Relaxed surfaces of V2F9 (P21/c)

Miller indices refer to the conventional cell with roughly a = 5.3 Å, b = 4.9 Å, c = 20.7 Å, beta = 94.7°. A slab's termination, or an adsorbate's site, needn't be the most stable one. Unless it was free, the lattice is the bulk crystal's, which may come from another functional.

A (001) slab (36 F and 8 V atoms), relaxed in r2SCAN+rVV10 with the first 24 atoms held:
44
Lattice="4.8819 0 0 0 5.3193 0 0 0 34.5263" pbc="T T F"
F 1.682 1.164 11.977
F 2.442 4.206 12.048
F 3.91 2.099 13.392
F 0.218 4.737 13.37
F 2.307 0.319 14.512
F 1.653 2.946 14.504
V 3.196 1.937 14.93
V 0.755 4.591 15.042
F 4.748 0.889 15.46
F 4.094 3.582 15.468
F 2.659 1.79 16.602
F 1.469 4.429 16.581
F 0.001 2.321 17.924
F 4.123 0.044 17.995
V 3.653 1.491 18.842
F 2.84 3.019 18.975
F 2.104 0.737 19.077
F 4.392 1.317 20.346
F 0.49 4.003 20.27
F 2.778 4.582 21.539
F 2.042 2.3 21.641
V 1.229 3.828 21.774
F 0.759 5.275 22.621
F 4.88 2.998 22.692
F 3.625 1.636 6.813
F 2.34 3.583 7.385
F 4.587 4.263 8.001
V 3.728 2.785 8.08
F 0.303 1.974 8.608
F 2.929 2.484 9.55
F 1.961 5.212 9.624
F 4.545 0.465 10.899
F 0.402 3.513 10.974
V 1.217 5.039 11.127
F 2.232 3.531 24.035
F 3.37 0.858 24.074
F 0.74 1.733 25.152
F 0.099 4.398 25.173
V 4.086 0.7 25.623
V 1.639 3.356 25.678
F 3.173 2.342 26.148
F 2.54 4.963 26.165
F 4.638 0.582 27.258
F 0.986 3.2 27.257

A (001) slab (36 F and 8 V atoms), relaxed in r2SCAN+rVV10:
44
Lattice="4.8819 0 0 0 5.3193 0 0 0 35.925" pbc="T T F"
F 1.889 0.01 7.243
F 4.515 0.545 8.571
F 0.363 3.581 8.559
V 1.181 5.097 8.755
F 1.671 1.198 9.64
F 2.411 4.228 9.636
F 3.912 2.113 11.036
F 0.215 4.739 11.009
F 1.653 2.952 12.144
F 2.308 0.324 12.151
V 3.195 1.941 12.573
V 0.754 4.595 12.681
F 4.748 0.894 13.1
F 4.094 3.587 13.113
F 2.658 1.797 14.244
F 1.469 4.437 14.22
F 4.122 0.05 15.638
F 0.001 2.327 15.569
V 3.652 1.496 16.487
F 2.839 3.024 16.62
F 2.103 0.742 16.721
F 0.486 4.007 17.914
F 4.39 1.321 17.991
F 2.774 4.585 19.184
F 2.038 2.303 19.286
V 1.225 3.831 19.419
F 4.876 3 20.336
F 0.755 5.277 20.268
F 3.408 0.89 21.685
F 2.219 3.53 21.662
F 0.782 1.74 22.792
F 0.128 4.433 22.805
V 4.122 0.732 23.224
V 1.681 3.386 23.333
F 3.223 2.375 23.761
F 2.568 5.003 23.754
F 4.661 0.588 24.896
F 0.965 3.214 24.87
F 2.465 1.1 26.27
F 3.204 4.131 26.267
V 3.695 0.232 27.15
F 4.514 1.748 27.345
F 0.36 4.783 27.336
F 2.987 0.001 28.663

A (001) slab (72 F and 16 V atoms), relaxed in r2SCAN+rVV10 with the first 46 atoms held:
88
Lattice="4.8819 0 0 0 5.3193 0 0 0 57.2132" pbc="T T F"
F 0.49 4.003 17.924
F 4.392 1.317 18.001
F 2.778 4.582 19.193
F 2.042 2.3 19.296
V 1.229 3.828 19.428
F 4.88 2.998 20.346
F 0.759 5.275 20.276
F 3.412 0.89 21.69
F 2.223 3.529 21.668
F 0.788 1.737 22.802
F 0.134 4.43 22.811
V 4.127 0.729 23.229
V 1.686 3.382 23.34
F 3.229 2.374 23.767
F 2.575 5 23.759
F 4.664 0.582 24.901
F 0.972 3.221 24.879
F 2.44 1.113 26.223
F 3.2 4.155 26.294
V 3.67 0.283 27.141
F 4.483 1.811 27.274
F 0.337 4.848 27.376
F 2.931 0.108 28.645
F 1.951 2.794 28.568
F 4.545 3.373 29.837
F 0.399 1.092 29.94
V 1.212 2.62 30.072
F 1.682 4.067 30.92
F 2.442 1.79 30.991
F 0.218 2.321 32.312
F 3.91 5.001 32.334
F 1.653 0.529 33.446
F 2.307 3.222 33.455
V 3.196 4.84 33.873
V 0.755 2.174 33.984
F 4.094 1.165 34.411
F 4.748 3.792 34.403
F 1.469 2.012 35.523
F 2.659 4.693 35.545
F 4.123 2.947 36.938
F 0.001 5.224 36.867
V 3.653 4.394 37.785
F 2.84 0.603 37.918
F 2.104 3.64 38.02
F 0.49 1.586 39.212
F 4.392 4.219 39.289
F 1.892 0.006 7.252
F 4.518 0.541 8.581
F 0.365 3.577 8.569
V 1.184 5.093 8.765
F 1.674 1.194 9.649
F 2.414 4.224 9.645
F 3.914 2.109 11.046
F 0.218 4.735 11.019
F 2.311 0.32 12.161
F 1.656 2.948 12.154
V 3.198 1.937 12.582
V 0.757 4.591 12.691
F 4.751 0.89 13.11
F 4.097 3.583 13.123
F 1.472 4.433 14.23
F 2.66 1.793 14.254
F 4.124 0.046 15.648
F 0.003 2.323 15.579
V 3.655 1.492 16.497
F 2.842 3.02 16.629
F 2.106 0.738 16.731
F 2.777 2.164 40.482
F 2.04 5.201 40.584
V 1.227 1.41 40.717
F 4.879 0.579 41.634
F 0.758 2.856 41.566
F 2.222 1.109 42.96
F 3.41 3.789 42.983
F 0.131 2.012 44.103
F 0.785 4.638 44.09
V 4.125 3.631 44.522
V 1.684 0.965 44.631
F 2.571 2.582 45.052
F 3.226 5.273 45.059
F 0.968 0.794 46.168
F 4.664 3.486 46.194
F 3.207 1.71 47.565
F 2.468 3.999 47.568
V 3.698 3.131 48.448
F 0.363 2.362 48.634
F 4.517 4.646 48.643
F 2.989 2.9 49.961
